Relaxed crystal structures

RuAl (Pm-3m), relaxed in PBEsol:
{"group": "Pm-3m", "cell": {"a": 2.976}, "sites": [["Ru", "1a", 0, 0, 0], ["Al", "1b", 0.5, 0.5, 0.5]]}

LaRu2Si2 (I4/mmm), relaxed in r2SCAN:
{"group": "I4/mmm", "cell": {"a": 4.228, "c": 10.001}, "sites": [["La", "2a", 0, 0, 0], ["Ru", "4d", 0, 0.5, 0.25], ["Si", "4e", 0, 0, 0.3583]]}

YRu2Si2 (I4/mmm), relaxed in r2SCAN:
{"group": "I4/mmm", "cell": {"a": 4.166, "c": 9.533}, "sites": [["Y", "2a", 0, 0, 0], ["Ru", "4d", 0, 0.5, 0.25], ["Si", "4e", 0, 0, 0.367]]}

YRu2 (P63/mmc), relaxed in r2SCAN:
{"group": "P6_3/mmc", "cell": {"a": 5.223, "c": 8.951}, "sites": [["Y", "4f", "1/3", "2/3", 0.0677], ["Ru", "2a", 0, 0, 0], ["Ru", "6h", 0.8296, 0.6592, 0.25]]}

ThRu2Si2 (I4/mmm), relaxed in r2SCAN:
{"group": "I4/mmm", "cell": {"a": 4.209, "c": 9.744}, "sites": [["Th", "2a", 0, 0, 0], ["Ru", "4d", 0, 0.5, 0.25], ["Si", "4e", 0, 0, 0.3664]]}

SrRu2Si2 (I4/mmm), relaxed in r2SCAN:
{"group": "I4/mmm", "cell": {"a": 4.245, "c": 10.181}, "sites": [["Sr", "2a", 0, 0, 0], ["Ru", "4d", 0, 0.5, 0.25], ["Si", "4e", 0, 0, 0.3514]]}

YRuSi (P4/nmm), relaxed in r2SCAN:
{"group": "P4/nmm", "origin": 2, "cell": {"a": 4.207, "c": 6.502}, "sites": [["Y", "2c", 0.25, 0.25, 0.6811], ["Ru", "2a", 0.75, 0.25, 0], ["Si", "2c", 0.25, 0.25, 0.1865]]}

AcRu2Si2 (I4/mmm), relaxed in r2SCAN:
{"group": "I4/mmm", "cell": {"a": 4.261, "c": 10.453}, "sites": [["Ac", "2a", 0, 0, 0], ["Ru", "4d", 0, 0.5, 0.25], ["Si", "4e", 0, 0, 0.3506]]}

PrRu2Si2 (Fddd), relaxed in r2SCAN:
{"group": "Fddd", "origin": 2, "cell": {"a": 5.816, "b": 10.163, "c": 12.593}, "sites": [["Pr", "8a", 0.125, 0.125, 0.125], ["Ru", "16g", 0.125, 0.125, 0.5065], ["Si", "16f", 0.125, 0.4439, 0.125]]}

PrRu2Si2 (P4/nmm), relaxed in r2SCAN:
{"group": "P4/nmm", "origin": 2, "cell": {"a": 4.239, "c": 9.665}, "sites": [["Pr", "2c", 0.25, 0.25, 0.2552], ["Si", "2a", 0.75, 0.25, 0], ["Ru", "2c", 0.25, 0.25, 0.8773], ["Ru", "2b", 0.75, 0.25, 0.5], ["Si", "2c", 0.25, 0.25, 0.6159]]}
